Relaxed surfaces of NaCuO2 (Cmcm)

Miller indices refer to the conventional cell with roughly a = 3.6 Å, b = 10.8 Å, c = 5.3 Å. A slab's termination, or an adsorbate's site, needn't be the most stable one. Unless it was free, the lattice is the bulk crystal's, which may come from another functional.

A (110) slab (8 Cu, 8 Na and 16 O atoms), relaxed in r2SCAN:
32
Lattice="5.3245 0 0 0 5.6996 0 0 0 26.9728" pbc="T T F"
Na 3.993 2.835 7.6
O 0.016 4.545 8.128
O 2.646 4.545 8.128
Cu 3.993 0.011 8.413
Cu 1.331 0.057 8.38
O 2.684 1.239 8.678
O 5.303 1.239 8.678
Na 1.331 2.995 9.388
Na 3.993 1.621 10.802
O 0.031 3.395 11.439
O 2.631 3.395 11.439
Cu 3.993 4.545 11.779
Cu 1.331 4.607 11.802
O 2.694 0.057 12.145
O 5.293 0.057 12.145
Na 1.331 1.835 12.784
Na 3.993 0.495 14.189
O 0.032 2.272 14.828
O 2.631 2.272 14.828
Cu 3.993 3.422 15.17
Cu 1.331 3.484 15.193
O 2.693 4.634 15.534
O 5.293 4.634 15.534
Na 1.331 0.708 16.171
Na 3.993 5.034 17.585
O 0.022 1.09 18.295
O 2.64 1.09 18.295
Cu 1.331 2.319 18.56
Cu 3.993 2.273 18.592
O 2.678 3.484 18.844
O 5.309 3.484 18.844
Na 1.331 5.194 19.373

A (010) slab (6 Cu, 6 Na and 12 O atoms), relaxed in r2SCAN:
24
Lattice="3.5784 0 0 0 5.3245 0 0 0 30.2219" pbc="T T F"
Na 0 1.331 7.666
O 1.789 0.051 8.468
O 1.789 2.612 8.468
Cu 1.789 3.993 9.648
Cu 1.789 1.331 9.754
O 1.789 2.708 10.933
O 1.789 5.279 10.933
Na 0 3.993 11.987
Na 1.789 1.331 12.822
O 0 0.032 13.878
O 0 2.63 13.878
Cu 0 1.331 15.144
Cu 0 3.993 15.077
O 0 2.695 16.343
O 0 5.292 16.343
Na 1.789 3.993 17.4
Na 0 1.331 18.235
O 1.789 0.046 19.289
O 1.789 2.617 19.289
Cu 1.789 3.993 20.468
Cu 1.789 1.331 20.574
O 1.789 2.713 21.754
O 1.789 5.274 21.754
Na 0 3.993 22.556

A (133) slab (16 Cu, 16 Na and 32 O atoms), relaxed in r2SCAN:
64
Lattice="7.6221 0 0 0.062 9.2975 0 0 0 26.124" pbc="T T F"
O 0.229 5.509 7.62
Na 2.246 6.852 7.601
O 1.659 9.071 7.619
Cu 6.09 5.866 7.685
O 4.308 5.637 8.046
Cu 7.447 3.897 8.266
O 3.4 1.522 8.643
Na 3.041 3.689 8.55
Na 7.227 9.198 8.658
O 6.795 2.328 8.822
Cu 2.558 0.07 9.034
O 6.007 7.161 9.051
O 0.965 3.789 9.729
O 1.8 7.836 9.686
Cu 4.936 5.872 9.77
Na 0.305 6.165 10.14
Na 4.817 1.93 10.33
Cu 0.118 2.294 10.366
O 4.093 4.435 10.47
O 3.42 0.001 10.698
O 6.844 0.811 10.924
Cu 2.577 7.858 11.305
O 5.813 5.947 11.377
Na 5.469 8.274 11.428
Na 2.189 4.108 11.8
O 0.938 2.226 11.986
Cu 5.051 4.42 12.007
O 1.672 6.419 11.985
O 4.249 2.883 12.544
Cu 0.037 0.755 12.553
Na 2.934 1.009 12.837
O 3.417 7.913 12.926
O 6.849 8.6 13.198
Na 7.27 6.206 13.287
O 5.955 4.331 13.58
Cu 2.545 6.459 13.571
O 0.91 0.796 14.139
Cu 5.153 2.794 14.117
O 1.644 4.989 14.138
Na 0.393 3.107 14.324
O 4.391 1.267 14.748
Na 4.797 8.239 14.696
Cu 0.067 8.654 14.819
O 3.36 6.404 15.2
O 6.784 7.214 15.426
O 6.111 2.78 15.654
Cu 2.464 4.921 15.758
Na 5.387 5.285 15.794
Na 2.277 1.05 15.984
Cu 5.268 1.343 16.354
O 1.617 3.426 16.395
O 0.844 8.677 16.438
O 4.197 0.053 17.073
Cu 7.646 7.144 17.09
O 3.409 4.887 17.302
O 6.804 5.693 17.481
Na 3.039 7.314 17.466
Na 7.163 3.526 17.574
Cu 2.758 3.318 17.858
O 5.896 1.578 18.078
Cu 4.114 1.349 18.439
Na 0.336 0.362 18.523
O 2.353 1.706 18.504
O 0.985 7.441 18.505

A (001) slab (12 Cu, 12 Na and 24 O atoms), relaxed in r2SCAN:
48
Lattice="5.6996 0 0 2.2467 6.7951 0 0 0 30.8573" pbc="T T F"
O 5.732 1.873 7.935
O 2.202 1.201 8.489
Na 5.46 5.861 8.949
Cu 0.592 0.507 8.988
Cu 1.247 2.709 8.973
Na 4.038 2.369 9.082
O 5.787 3.807 9.937
O 4.739 0.292 9.982
O 2.447 3.246 10.21
O 3.573 6.207 10.222
Cu 6.867 3.535 11.421
Cu 2.303 6.667 11.431
Na 2.804 0.964 11.461
Na 3.974 4.355 11.498
O 2.323 3.051 12.745
O 4.584 0.338 12.753
O 5.684 3.788 12.782
O 3.469 6.355 12.783
Na 4.111 2.411 14.107
Cu 1.168 3.393 14.096
Na 5.238 5.804 14.131
Cu 2.299 6.765 14.098
O 4.53 0.391 15.372
O 5.649 3.776 15.39
O 2.297 3.019 15.467
O 3.417 6.404 15.486
Na 2.708 0.991 16.727
Cu 5.647 0.03 16.759
Cu 6.778 3.402 16.761
Na 3.835 4.384 16.751
O 4.477 0.44 18.074
O 2.262 3.007 18.076
O 5.623 3.744 18.112
O 3.362 6.457 18.104
Cu 5.643 0.128 19.426
Na 3.972 2.44 19.359
Cu 1.079 3.26 19.436
Na 5.143 5.831 19.397
O 4.374 0.588 20.635
O 5.499 3.55 20.647
O 2.16 2.989 20.92
O 3.208 6.503 20.875
Na 3.908 4.426 21.776
Na 2.486 0.934 21.908
Cu 6.699 4.086 21.884
Cu 7.354 6.288 21.869
O 5.745 5.594 22.369
O 2.214 4.922 22.923

A (132) slab (12 Cu, 12 Na and 24 O atoms), relaxed in r2SCAN:
48
Lattice="7.6221 0 0 2.582 7.36 0 0 0 25.8816" pbc="T T F"
O 5.269 1.019 7.438
Na 3.062 0.733 7.526
O 9.585 6.376 7.522
Cu 7.054 0.794 7.749
O 6.934 2.551 8.243
O 1.081 0.421 8.552
Cu 5.39 1.994 8.979
Na 7.695 6.063 8.976
Cu 2.9 6.157 9.028
Na 1.2 2.64 9.318
O 1.888 4.724 9.483
O 3.91 1.187 9.666
O 5.736 2.45 10.737
O 3.657 5.877 10.682
Na 2.149 0.441 10.966
Cu 4.933 0.861 11.139
Cu 2.629 4.436 11.095
O 6.81 6.541 11.291
Na 5.448 4.613 11.398
O 1.702 2.906 11.49
Na 7.297 2.335 12.524
O 5.931 0.42 12.606
O 3.423 4.183 12.707
Cu 7.673 6.174 12.848
Cu 2.593 2.595 13.034
O 6.843 4.587 13.175
O 1.753 0.99 13.275
Na 2.969 6.435 13.357
O 8.564 5.863 14.391
Na 4.818 4.157 14.484
O 3.456 2.229 14.59
Cu 2.751 0.549 14.743
Cu 7.637 4.334 14.786
Na 5.535 0.968 14.915
O 4.53 6.32 15.145
O 6.609 2.893 15.2
O 3.774 0.223 16.216
O 8.378 4.046 16.399
Na 9.066 6.13 16.563
Cu 7.366 2.613 16.854
Na 2.571 2.707 16.906
Cu 4.876 6.776 16.903
O 6.603 0.989 17.33
O 3.332 6.219 17.638
Cu 0.63 0.616 18.133
O 2.415 0.391 18.444
Na 4.622 0.677 18.356
O 8.303 2.393 18.36

A (112) slab (32 Cu, 32 Na and 64 O atoms), relaxed in r2SCAN:
128
Lattice="8.9203 0 0 2.871 11.0317 0 0 0 31.5972" pbc="T T F"
Na 6.753 8.451 7.168
Cu 1.124 0.198 7.847
O 2.42 1.503 7.921
Na 6.913 2.647 7.941
O 8.077 6.809 7.87
O 5.514 10.18 7.88
Cu 6.76 5.569 7.958
O 5.385 6.77 7.974
O 8.664 1.315 8.086
O 8.162 4.451 8.314
O 5.465 4.343 8.417
O 2.786 9.97 8.485
Na 3.539 3.179 8.851
Na 4.634 8.698 9.143
Cu 3.003 0.346 9.208
Cu 4.616 5.723 9.245
Cu 7.899 0.258 9.325
Cu 8.688 5.87 9.304
Na 9.349 2.781 9.904
Na 10.783 8.306 9.986
O 7.084 1.697 10.124
O 3.788 7.05 10.147
O 8.858 7.29 10.418
O 3.068 1.629 10.47
O 3.978 4.66 10.588
O 5.814 10.204 10.661
O 9.98 10.316 10.654
O 8.911 4.88 10.834
Na 6.393 3.805 10.953
Na 7.882 9.275 11.073
Cu 6.424 0.728 11.517
Cu 3.276 6.056 11.539
Cu 2.165 0.558 11.608
Cu 8.098 6.257 11.694
O 1.312 1.993 12.341
Na 3.486 3.092 12.25
Na 4.89 8.544 12.263
O 2.713 7.542 12.415
O 5.725 2.115 12.464
O 7.146 7.597 12.471
O 4.102 10.616 12.832
O 7.231 5.151 12.858
O 8.632 10.713 12.855
O 2.705 5.132 12.985
Na 10.773 9.629 13.031
Na 9.429 4.071 13.084
Cu 0.486 1.034 13.642
Cu 4.944 1.053 13.72
Cu 6.403 6.524 13.721
Cu 1.913 6.585 13.727
Na 6.427 3.498 14.31
Na 7.807 9.045 14.318
O 8.631 2.428 14.522
O 4.165 2.479 14.52
O 5.613 7.962 14.493
O 9.993 7.98 14.526
O 8.627 0 14.915
O 4.103 0.071 15.004
O 5.607 5.545 15.026
O 10.054 5.548 14.988
Na 3.366 4.529 15.231
Na 4.778 10.036 15.187
Cu 7.837 1.388 15.782
Cu 3.34 1.507 15.815
Cu 9.226 6.94 15.8
Cu 4.822 6.987 15.797
Na 9.27 3.891 16.41
Na 10.682 9.398 16.366
O 7.073 2.824 16.593
O 3.994 8.379 16.609
O 8.441 8.382 16.571
O 2.55 2.895 16.682
O 7.012 0.416 17.077
O 2.546 0.467 17.076
O 4.055 5.947 17.071
O 8.435 5.965 17.104
Na 6.241 4.881 17.279
Na 7.621 10.428 17.287
Cu 6.233 1.842 17.878
Cu 3.215 7.342 17.87
Cu 7.645 7.403 17.876
Cu 1.771 1.861 17.955
Na 4.619 9.855 18.513
Na 3.275 4.298 18.566
O 2.423 8.794 18.612
O 5.416 3.214 18.742
O 6.817 8.776 18.739
O 1.026 3.311 18.765
O 5.452 0.78 19.133
O 6.902 6.33 19.126
O 2.415 6.385 19.183
O 0.945 0.902 19.257
Na 9.158 5.383 19.334
Na 10.562 10.835 19.347
Cu 5.95 7.67 19.904
Cu 9.012 2.337 19.989
Cu 4.753 2.167 20.08
Cu 10.772 7.87 20.058
Na 6.166 4.652 20.524
Na 7.655 10.121 20.644
O 5.137 9.047 20.763
O 4.068 3.61 20.943
O 8.234 3.723 20.936
O 10.07 9.267 21.009
O 8.109 1.266 21.128
O 5.19 6.637 21.179
O 4.093 1.198 21.473
O 10.26 6.877 21.451
Na 3.265 5.621 21.611
Na 1.828 0.114 21.693
Cu 3.278 2.637 22.272
Cu 5.36 8.057 22.293
Cu 8.174 2.549 22.389
Cu 9.432 8.204 22.353
Na 9.414 5.229 22.454
Na 10.509 10.747 22.746
O 2.341 3.956 23.113
O 8.583 9.583 23.18
O 5.886 9.476 23.284
O 2.513 1.58 23.511
O 8.663 7.157 23.624
Cu 7.288 8.358 23.639
Na 4.263 0.248 23.656
O 8.757 1.392 23.676
O 8.534 3.747 23.718
O 5.971 7.118 23.727
Cu 1.132 2.697 23.75
Na 7.295 5.476 24.429

A (061) slab (14 Cu, 14 Na and 28 O atoms), relaxed in r2SCAN:
56
Lattice="3.5784 0 0 -1.7892 16.8654 0 0 0 28.5533" pbc="T T F"
Na 1.789 15.419 7.648
O 0 13.917 8.028
Cu 0 12.283 8.828
O 0 16.381 8.829
Na 0 3.662 9.339
O 0 10.707 9.447
Cu 0 14.772 9.65
O 1.789 2.156 9.706
Cu 1.789 0.474 10.383
O 0 13.116 10.405
O 1.789 4.587 10.519
Na 0 8.763 10.784
Na 1.789 11.486 10.922
O 0 15.709 11.195
Cu 1.789 2.969 11.333
O 1.789 7.221 11.395
O 1.789 1.282 12.009
Cu 1.789 5.535 12.071
O 1.789 9.662 12.241
Na 0 13.832 12.606
Na 1.789 16.617 12.625
O 1.789 3.902 12.886
Cu 1.789 8.026 13.013
O 1.789 12.249 13.122
O 1.789 6.347 13.694
Cu 1.789 10.57 13.814
O 1.789 14.712 13.957
Na 1.789 1.996 14.263
Na 0 4.784 14.29
O 1.789 8.933 14.596
Cu 1.789 13.075 14.739
O 0 0.432 14.86
O 1.789 11.396 15.431
Cu 1.789 15.619 15.54
O 0 2.878 15.668
Na 1.789 7.028 15.928
Na 0 9.812 15.947
O 1.789 13.983 16.312
Cu 0 1.244 16.483
O 0 5.498 16.544
Cu 0 3.811 17.22
O 1.789 16.424 17.158
O 0 7.936 17.358
Na 1.789 12.159 17.631
Na 0 14.882 17.769
O 0 2.192 18.034
O 0 10.529 18.149
Cu 0 6.305 18.171
O 0 4.623 18.847
Cu 0 8.873 18.904
O 0 12.937 19.107
Na 1.789 3.118 19.214
O 0 7.264 19.724
Cu 0 11.362 19.726
O 0 9.728 20.526
Na 1.789 8.225 20.905

A (150) slab (12 Cu, 12 Na and 24 O atoms), relaxed in r2SCAN:
48
Lattice="5.3245 0 0 0 10.4555 0 0 0 26.1893" pbc="T T F"
Na 1.331 7.833 7.547
O 0.025 9.68 7.575
O 2.637 9.68 7.575
Cu 1.331 0.021 8.52
Cu 3.993 10.412 8.489
O 0.049 6.68 9.279
O 2.614 6.68 9.279
Na 1.331 4.79 9.447
O 2.69 0.762 9.492
O 5.297 0.762 9.492
Na 3.993 2.542 9.786
Cu 3.993 7.333 10.259
Cu 1.331 7.391 10.344
Na 1.331 1.566 11.137
O 0.036 3.723 11.123
O 2.627 3.723 11.123
O 2.707 8.027 11.347
O 5.28 8.027 11.347
Na 3.993 10.066 11.294
Cu 3.993 4.349 12.152
Cu 1.331 4.356 12.226
O 0.03 0.63 12.939
O 2.632 0.63 12.939
Na 1.331 8.955 12.984
Na 3.993 7.102 13.205
O 2.692 4.971 13.25
O 5.295 4.971 13.25
Cu 3.993 1.245 13.963
Cu 1.331 1.253 14.037
O 0.044 8.03 14.842
O 2.618 8.03 14.842
Na 1.331 5.991 14.895
O 2.698 1.878 15.066
O 5.289 1.878 15.066
Na 3.993 4.036 15.052
Cu 3.993 8.666 15.846
Cu 1.331 8.724 15.93
Na 1.331 3.06 16.404
Na 3.993 0.812 16.743
O 0.028 4.84 16.698
O 2.634 4.84 16.698
O 2.711 9.378 16.911
O 5.276 9.378 16.911
Cu 1.331 5.645 17.701
Cu 3.993 5.581 17.669
O 2.687 6.377 18.614
O 5.299 6.377 18.614
Na 3.993 8.224 18.642

A (130) slab (10 Cu, 10 Na and 20 O atoms), relaxed in r2SCAN:
40
Lattice="5.3245 0 0 0 7.6221 0 0 0 26.718" pbc="T T F"
O 0.021 6.64 7.622
O 2.641 6.64 7.622
Na 1.331 4.879 7.993
Cu 1.331 0.024 8.342
Cu 3.993 7.576 8.331
Na 3.993 2.798 8.873
O 2.691 0.978 9.101
O 5.296 0.978 9.101
O 0.037 4.209 9.961
O 2.625 4.209 9.961
Na 1.331 2.181 10.506
Cu 1.331 5.126 10.84
Cu 3.993 5.092 10.776
Na 3.993 0.381 11.137
O 2.694 5.991 11.667
O 5.293 5.991 11.667
O 0.031 1.694 12.504
O 2.632 1.694 12.504
Na 1.331 7.312 13.029
Cu 3.993 2.558 13.337
Cu 1.331 2.606 13.381
Na 3.993 5.474 13.689
O 2.693 3.47 14.215
O 5.294 3.47 14.215
O 0.032 6.795 15.051
O 2.63 6.795 15.051
Na 1.331 4.783 15.581
Cu 3.993 0.038 15.879
Cu 1.331 0.072 15.942
Na 3.993 2.983 16.212
O 2.699 0.955 16.757
O 5.288 0.955 16.757
O 0.028 4.186 17.617
O 2.634 4.186 17.617
Na 1.331 2.366 17.845
Cu 3.993 5.14 18.376
Cu 1.331 5.21 18.387
Na 3.993 0.285 18.725
O 2.684 6.146 19.096
O 5.303 6.146 19.096

A (221) slab (14 Cu, 14 Na and 28 O atoms), relaxed in r2SCAN:
56
Lattice="5.6996 0 0 -1.1233 11.1779 0 0 0 25.5886" pbc="T T F"
Na 2.851 1.089 7.561
O 1.191 5.22 7.575
O 4.567 2.612 7.713
Cu 0.197 3.865 7.691
Cu -0.019 1.319 8.394
O 1.265 2.603 8.369
O 3.394 11.124 8.463
Na 2.979 4.15 8.554
Na 1.61 7.027 8.941
O 1.203 0.12 8.988
Cu 4.59 9.911 9.092
O 3.386 8.566 9.231
O 0.06 8.715 9.803
Cu 4.546 7.381 9.947
O 3.412 5.966 10.035
Na 1.846 10.183 10.075
Na 1.633 2.001 10.712
O 0.059 6.264 10.721
Cu 4.619 4.853 10.804
O 3.405 3.501 10.85
O 3.407 0.893 11.648
Cu 4.554 2.301 11.579
O 0.063 3.654 11.551
Na 1.838 5.154 11.706
Na 0.492 8.113 12.226
O 0.063 1.166 12.317
O 2.271 9.6 12.448
Cu 3.487 10.943 12.397
O 4.635 9.749 13.141
Cu 3.418 8.405 13.192
O 2.266 7.004 13.272
Na 1.838 0.057 13.363
Na 0.491 3.017 13.883
O 4.623 7.278 13.941
O 2.266 4.517 14.038
Cu 3.476 5.87 14.009
O 4.624 4.67 14.739
Cu 3.41 3.317 14.784
O 2.271 1.907 14.868
Na 0.696 6.17 14.877
Na -0.64 9.165 15.514
Cu 3.483 0.79 15.641
O 4.618 2.204 15.554
O 1.146 10.634 15.785
O 3.52 10.783 16.358
Cu 2.316 9.438 16.497
Na 0.719 1.143 16.647
O 1.127 8.051 16.601
Na 5.05 4.021 17.034
O 3.511 8.224 17.126
O 1.065 5.567 17.219
Cu 2.349 6.852 17.195
Cu 2.133 4.306 17.898
O 3.462 5.559 17.875
O 1.139 2.951 18.014
Na -0.521 7.082 18.028

A (041) slab (10 Cu, 10 Na and 20 O atoms), relaxed in r2SCAN:
40
Lattice="3.5784 0 0 -1.7892 11.9452 0 0 0 27.3446" pbc="T T F"
Na 1.789 11.736 7.606
O 0 10.176 7.784
Cu 0 8.447 8.346
O 0 6.799 8.738
O 1.789 0.558 8.92
Cu 0 10.796 9.508
Na 0 4.686 9.775
O 0 9.049 10.024
O 1.789 3.055 10.162
Na 1.789 7.353 10.301
Cu 1.789 1.293 10.589
O 0 11.507 11.171
O 1.789 5.351 11.349
Cu 1.789 3.623 11.879
O 1.789 1.863 12.312
Na 0 9.437 12.298
O 1.789 7.786 12.591
Na 0 0.242 12.7
Cu 1.789 6.024 13.036
O 1.789 4.291 13.576
O 1.789 10.106 13.769
Cu 1.789 8.372 14.309
Na 1.789 2.209 14.644
O 1.789 6.611 14.753
O 0 0.589 15.033
Na 0 4.96 15.047
Cu 1.789 10.774 15.465
O 1.789 9.046 15.995
O 0 2.89 16.174
Cu 0 1.159 16.755
Na 1.789 7.043 17.044
O 1.789 11.342 17.183
O 0 5.348 17.321
Na 0 9.711 17.57
Cu 0 3.601 17.837
O 0 1.894 18.424
O 0 7.598 18.606
Cu 0 5.95 18.999
O 0 4.221 19.56
Na 1.789 2.661 19.738

A (131) slab (10 Cu, 10 Na and 20 O atoms), relaxed in r2SCAN:
40
Lattice="6.4153 0 0 2.9941 7.0094 0 0 0 25.5309" pbc="T T F"
O 1.827 0.864 7.589
Cu 7.251 2.341 7.771
O 6.247 3.723 7.84
Na 8.119 5.082 8.044
Na 5.136 5.676 8.432
O 7.105 6.96 8.624
Cu 3.081 1.42 8.784
O 2.056 2.923 8.932
O 2.992 6.008 9.716
Cu 5.298 0.435 9.891
O 4.247 1.894 10.113
Na 6.26 3.195 10.238
Na 3.113 3.819 10.792
O 5.162 5.109 10.836
Cu 4.101 6.561 11.049
O 6.421 0.981 11.21
O 7.429 4.145 12.013
Cu 6.311 5.57 12.164
O 2.249 0.009 12.385
Na 4.32 1.302 12.497
Na 1.097 1.932 13.033
O 3.168 3.225 13.146
Cu 2.1 4.674 13.367
O 7.398 6.098 13.518
O 5.412 2.253 14.321
Cu 4.31 3.682 14.482
O 3.249 5.134 14.694
Na 5.298 6.425 14.739
Na 5.572 0.039 15.293
O 1.17 1.34 15.418
Cu 6.534 2.799 15.64
O 5.419 4.235 15.815
O 3.361 0.311 16.599
Cu 2.336 1.814 16.747
O 7.722 3.284 16.907
Na 3.276 4.568 17.099
Na 6.708 5.162 17.486
O 8.58 6.52 17.69
Cu 4.582 0.893 17.76
O 3.59 2.37 17.942

A (151) slab (12 Cu, 12 Na and 24 O atoms), relaxed in r2SCAN:
48
Lattice="6.4153 0 0 -1.4252 9.1878 0 0 0 25.5373" pbc="T T F"
O 1.846 1.667 7.536
Na 0.501 8.641 7.91
Cu 0.853 3.032 8.1
O 4.036 0.389 8.368
O -0.156 4.354 8.503
Cu 3.08 1.825 8.87
Na 1.744 5.495 9.136
O 4.954 8.356 9.213
O 2.043 3.243 9.411
Na 5.139 5.996 9.622
Cu 5.249 0.515 9.693
O 0.747 7.273 10
O 4.24 1.909 10.272
Cu -0.347 8.586 10.617
Na -0.156 3.12 10.708
O 3.033 6.044 10.889
O -0.034 0.731 11.116
Na 3.125 3.609 11.422
Cu 1.904 7.386 11.402
O 5.181 4.87 11.771
O 0.828 8.709 12.009
Cu 4.103 6.211 12.345
Na 4.317 0.757 12.439
O 1.016 3.641 12.677
O 2.976 7.534 12.86
Na 1.1 1.23 13.098
Cu -0.111 4.964 13.192
O 3.164 2.466 13.528
O 5.226 6.305 13.766
Cu 2.088 3.789 14.136
Na 0.867 7.566 14.116
O 5.451 1.256 14.421
O 0.959 5.131 14.648
Na 4.149 8.055 14.829
Cu 4.339 2.589 14.92
O 1.177 0.078 15.265
O 3.246 3.902 15.537
Cu 0.168 1.473 15.844
Na 5.268 5.179 15.916
O 1.949 7.932 16.126
O 5.453 2.819 16.325
Na 2.248 5.68 16.401
Cu 2.338 0.162 16.667
O 4.148 6.82 17.035
O 1.381 1.598 17.169
Cu 3.139 8.143 17.438
Na 3.491 2.534 17.627
O 3.571 0.32 18.002

A (152) slab (14 Cu, 14 Na and 28 O atoms), relaxed in r2SCAN:
56
Lattice="7.7997 0 0 1.9931 8.6948 0 0 0 25.637" pbc="T T F"
O 2.811 2.858 7.535
Cu 4.575 3.128 7.639
O 6.255 3.436 7.619
Na 8.534 3.835 8.067
Na 6.659 1.317 8.427
O 0.973 1.57 8.976
O 1.922 5.847 8.965
Cu 2.748 1.865 9.054
O 4.551 2.15 9.129
Cu 3.698 6.193 9.108
O 5.353 6.586 9.169
Na 7.599 6.851 9.722
Na 5.774 4.295 9.865
O 6.907 0.196 10.434
O 7.949 4.605 10.433
Cu 0.883 0.636 10.518
Cu 1.911 4.969 10.562
O 2.652 0.998 10.664
O 3.69 5.328 10.665
Na 4.887 1.326 11.26
Na 4.913 7.402 11.4
O 6.094 3.338 11.983
Cu 7.86 3.75 12.032
O 7.134 7.709 11.953
Cu 8.906 8.072 12.063
O 2.873 8.467 12.117
O 1.832 4.117 12.171
Na 4.074 4.455 12.773
Na 2.084 1.812 12.864
O 4.326 2.15 13.466
O 5.278 6.495 13.52
Cu 6.098 2.518 13.605
Cu 7.045 6.89 13.574
O 7.864 2.929 13.654
O 8.817 7.254 13.684
Na 3.238 7.56 14.237
Na 1.271 4.942 14.377
O 2.468 0.94 14.972
O 3.506 5.27 14.973
Cu 4.247 1.299 15.075
Cu 5.275 5.631 15.119
O 6.008 1.662 15.204
O 7.05 6.072 15.203
Na 8.183 1.972 15.772
Na 8.352 8.111 15.915
Cu 2.46 0.074 16.529
O 1.607 4.117 16.508
O 2.798 8.377 16.468
Cu 3.41 4.403 16.583
O 4.236 0.421 16.672
O 5.185 4.698 16.661
Na 7.298 4.95 17.21
Na 5.424 2.433 17.57
O 7.703 2.831 18.018
Cu 1.583 3.139 17.998
O 3.347 3.41 18.102
